Relaxed crystal structures

Er2LuC2 (P-3m1), relaxed in r2SCAN:
{"group": "P-3m1", "cell": {"a": 3.545, "c": 9.061}, "sites": [["Er", "2d", "1/3", "2/3", 0.293], ["Lu", "1a", 0, 0, 0], ["C", "2d", "1/3", "2/3", 0.8319]]}

Er2LuC2 (Fddd), relaxed in r2SCAN:
{"group": "Fddd", "origin": 2, "cell": {"a": 7.142, "b": 9.988, "c": 21.398}, "sites": [["Lu", "16e", 0.8991, 0.125, 0.125], ["Er", "32h", 0.6127, 0.3861, 0.0464], ["C", "16g", 0.125, 0.125, 0.0423], ["C", "16g", 0.125, 0.125, 0.8737]]}

Er2LuC2 (P3m1), relaxed in r2SCAN:
{"group": "P3m1", "cell": {"a": 3.557, "c": 9.004}, "sites": [["Er", "1a", 0, 0, 0], ["Lu", "1b", "1/3", "2/3", 0.2947], ["Er", "1c", "2/3", "1/3", 0.7007], ["C", "1b", "1/3", "2/3", 0.8263], ["C", "1c", "2/3", "1/3", 0.1749]]}

Er2LuC2 (C2/m), relaxed in r2SCAN:
{"group": "C2/m", "cell": {"a": 6.154, "b": 10.704, "c": 6.131, "beta": 108.88}, "sites": [["Lu", "4i", 0.28, 0, 0.2684], ["Er", "8j", 0.2518, 0.3425, 0.2741], ["C", "2b", 0, 0.5, 0], ["C", "2c", 0, 0, 0.5], ["C", "4h", 0, 0.6655, 0.5]]}

Er2LuC2 (I41/amd), relaxed in r2SCAN:
{"group": "I4_1/amd", "origin": 2, "cell": {"a": 7.115, "c": 30.699}, "sites": [["Er", "16h", 0, 0.0115, 0.7477], ["Er", "16h", 0, 0.022, 0.0786], ["Lu", "16h", 0, 0.0175, 0.4121], ["C", "8c", 0, 0, 0], ["C", "8e", 0, 0.25, 0.2038], ["C", "16h", 0, 0.0015, 0.6674]]}

Er8Lu4C9 (I-42d), no spin, relaxed in r2SCAN:
{"group": "I-42d", "cell": {"a": 7.685, "c": 23.094}, "sites": [["Er", "16e", 0.0458, 0.7936, 0.8908], ["Er", "16e", 0.0454, 0.7977, 0.2239], ["Lu", "16e", 0.0467, 0.7962, 0.5561], ["C", "4a", 0, 0, 0], ["C", "8c", 0, 0, 0.3291], ["C", "8d", 0.8722, 0.25, 0.125], ["C", "16e", 0.8767, 0.2462, 0.4583]]}

Er2LuC2 (P21/m), relaxed in r2SCAN:
{"group": "P2_1/m", "cell": {"a": 6.192, "b": 3.559, "c": 8.686, "beta": 89.95}, "sites": [["Er", "2e", 0.719, 0.25, 0.9903], ["Er", "2e", 0.1023, 0.25, 0.3557], ["Lu", "2e", 0.4339, 0.25, 0.6569], ["C", "2e", 0.4111, 0.25, 0.1611], ["C", "2e", 0.7501, 0.25, 0.4937]]}

Er2LuC2 (R-3m), relaxed in r2SCAN:
{"group": "R-3m", "cell": {"a": 3.542, "c": 27.512}, "sites": [["Lu", "3a", 0, 0, 0], ["Er", "6c", 0, 0, 0.2368], ["C", "6c", 0, 0, 0.3887]]}

Er2LuC2 (P-3m1), relaxed in r2SCAN:
{"group": "P-3m1", "cell": {"a": 3.52, "c": 17.748}, "sites": [["C", "1a", 0, 0, 0], ["Lu", "2d", "1/3", "2/3", 0.0793], ["C", "2d", "2/3", "1/3", 0.1661], ["Er", "2c", 0, 0, 0.2309], ["Er", "2d", "2/3", "1/3", 0.4251], ["C", "1b", 0, 0, 0.5]]}

Er2LuC2 (P3m1), relaxed in r2SCAN:
{"group": "P3m1", "cell": {"a": 7.139, "c": 8.693}, "sites": [["Lu", "1a", 0, 0, 0], ["Lu", "3d", 0.5092, 0.4908, 0.9872], ["Er", "3d", 0.151, 0.849, 0.3207], ["Er", "1c", "2/3", "1/3", 0.3017], ["Er", "3d", 0.8417, 0.1583, 0.6851], ["Er", "1b", "1/3", "2/3", 0.6999], ["C", "3d", 0.8322, 0.1678, 0.1704], ["C", "1a", 0, 0, 0.4911], ["C", "3d", 0.1683, 0.8317, 0.8325], ["C", "1c", "2/3", "1/3", 0.824]]}

Er2LuC2 (P63/mmc), relaxed in r2SCAN:
{"group": "P6_3/mmc", "cell": {"a": 3.54, "c": 18.539}, "sites": [["Lu", "2a", 0, 0, 0], ["Er", "4f", "1/3", "2/3", 0.1431], ["C", "4f", "2/3", "1/3", 0.0822]]}

Er2LuC2 (P3m1), relaxed in r2SCAN:
{"group": "P3m1", "cell": {"a": 7.115, "c": 8.913}, "sites": [["Er", "1a", 0, 0, 0], ["Er", "1b", "1/3", "2/3", 0.2999], ["Er", "3d", 0.1661, 0.8339, 0.598], ["Er", "3d", 0.5004, 0.4996, 0.0013], ["Lu", "1c", "2/3", "1/3", 0.5947], ["Lu", "3d", 0.8334, 0.1666, 0.2996], ["C", "1a", 0, 0, 0.4702], ["C", "1c", "2/3", "1/3", 0.1286], ["C", "3d", 0.1662, 0.8338, 0.1278], ["C", "3d", 0.5013, 0.4987, 0.4721]]}
